Relaxed structures: Ca2AsH

One point defect at a time was put into Ca2AsH: Ca vacancy (8-fold site); As vacancy. The perfect cell has 32 atoms. Its lattice was held, and the atoms relaxed.

A neutral Ca vacancy (8-fold site) in Ca2AsH (Cmcm), 32-atom cell, relaxed in r2SCAN:
31
Lattice="-6.1744 6.3289 0 2.0581 6.3289 -6.4779 -2.0581 -6.3289 -6.4779" pbc="T T T"
As -4.113 4.848 -11.574
H 0.004 1.521 -11.293
Ca -2.089 2.661 -11.236
Ca -4.097 0.042 -9.694
Ca -6.069 6.205 -9.731
Ca -2.126 6.221 -9.726
Ca -2.107 -2.61 -8.097
H -4.102 -1.49 -8.097
As -1.992 1.486 -8.097
As -6.19 1.566 -8.097
Ca 0.037 3.672 -8.097
H -6.427 4.838 -8.097
H -1.8 4.834 -8.097
As -4.107 7.836 -8.097
Ca -4.097 0.042 -6.501
Ca -6.069 6.205 -6.463
Ca -2.126 6.221 -6.468
Ca 2.003 6.353 -6.474
Ca -6.142 2.665 -4.95
Ca -2.089 2.661 -4.958
As -2.06 -1.519 -4.87
H 0.004 1.521 -4.902
H -2.057 7.845 -4.878
H -4.115 1.516 -4.839
As -0.002 4.81 -4.847
Ca -4.083 8.994 -4.766
As -4.113 4.848 -4.621
Ca -0.055 0.024 -3.243
As -2.095 1.518 -1.619
Ca -4.125 3.755 -1.619
H -6.216 4.839 -1.619

A neutral Ca vacancy (8-fold site) in Ca2AsH (Cmcm), 32-atom cell, relaxed in PBEsol:
31
Lattice="-6.1433 6.2047 0 2.0478 6.2047 -6.4362 -2.0478 -6.2047 -6.4362" pbc="T T T"
As -4.091 4.773 -11.504
H 0.006 1.527 -11.209
Ca -2.075 2.602 -11.167
Ca -6.033 6.083 -9.662
Ca -2.122 6.102 -9.659
Ca -4.074 0.052 -9.63
Ca -2.107 -2.561 -8.045
H -4.094 -1.486 -8.045
As -1.971 1.414 -8.045
As -6.153 1.537 -8.045
Ca 0.042 3.595 -8.045
H -6.346 4.662 -8.045
H -1.841 4.67 -8.045
As -4.081 7.679 -8.045
Ca -4.074 0.052 -6.461
Ca -6.033 6.083 -6.428
Ca -2.122 6.102 -6.432
Ca 1.992 6.242 -6.435
H 0.006 1.527 -4.882
Ca -6.117 2.611 -4.9
Ca -2.075 2.602 -4.923
H -2.049 7.723 -4.858
As -2.051 -1.461 -4.838
H -4.097 1.519 -4.796
As -0.003 4.743 -4.816
Ca -4.069 8.815 -4.754
As -4.091 4.773 -4.586
Ca -0.055 0.037 -3.22
As -2.093 1.464 -1.609
Ca -4.108 3.677 -1.609
H -6.174 4.728 -1.609

A neutral As vacancy in Ca2AsH (Cmcm), 32-atom cell, spin-polarized, relaxed in r2SCAN:
31
Lattice="-6.1744 6.3289 0 2.0581 6.3289 -6.4779 -2.0581 -6.3289 -6.4779" pbc="T T T"
H -0.013 1.537 -11.398
Ca -2.054 2.666 -11.342
As -4.11 4.834 -11.311
Ca -6.137 6.353 -9.739
Ca -2.089 -2.634 -8.097
H -4.174 -1.555 -8.097
As -6.193 1.523 -8.097
As -1.988 1.507 -8.097
Ca 0.042 3.638 -8.097
Ca -4.073 3.679 -8.097
H -6.148 4.821 -8.097
H -2.018 4.807 -8.097
Ca -4.131 -0.005 -6.49
Ca 2.041 6.278 -6.473
Ca -6.137 6.353 -6.456
Ca -2.052 6.319 -6.44
Ca -6.18 2.709 -5.041
As -2.063 -1.479 -4.916
H -4.104 1.546 -4.902
Ca -2.054 2.666 -4.853
As -4.11 4.834 -4.884
H -0.013 1.537 -4.797
As -0.005 4.85 -4.8
H -2.046 7.875 -4.815
Ca -4.121 9.038 -4.675
Ca -4.11 -0.01 -3.277
Ca -0.017 -0.051 -3.244
Ca -2.073 6.324 -3.227
As -2.119 1.489 -1.619
Ca -4.185 3.603 -1.619
H -6.182 4.723 -1.619

A neutral As vacancy in Ca2AsH (Cmcm), 32-atom cell, spin-polarized, relaxed in PBEsol:
31
Lattice="-6.1433 6.2047 0 2.0478 6.2047 -6.4362 -2.0478 -6.2047 -6.4362" pbc="T T T"
H 0.006 1.536 -11.304
Ca -2.047 2.6 -11.273
As -4.094 4.755 -11.247
Ca -6.128 6.214 -9.678
Ca -2.067 -2.584 -8.045
H -4.126 -1.551 -8.045
As -6.157 1.463 -8.045
As -1.984 1.453 -8.045
Ca -4.062 3.577 -8.045
Ca -0.007 3.624 -8.045
H -6.101 4.695 -8.045
H -2.057 4.703 -8.045
Ca -4.099 -0.007 -6.445
Ca -6.128 6.214 -6.413
Ca -2.043 6.199 -6.401
Ca -4.107 12.37 -6.437
Ca -6.145 2.636 -5
As -2.049 -1.441 -4.856
H -4.099 1.543 -4.862
H 0.006 1.536 -4.786
Ca -2.047 2.6 -4.817
As -4.094 4.755 -4.843
As -0.001 4.764 -4.798
H -2.051 7.748 -4.792
Ca -4.097 8.841 -4.654
Ca -4.091 -0.006 -3.253
Ca -6.155 6.165 -3.218
Ca -2.051 6.198 -3.209
As -2.098 1.44 -1.609
Ca -4.116 3.587 -1.609
H -6.15 4.602 -1.609
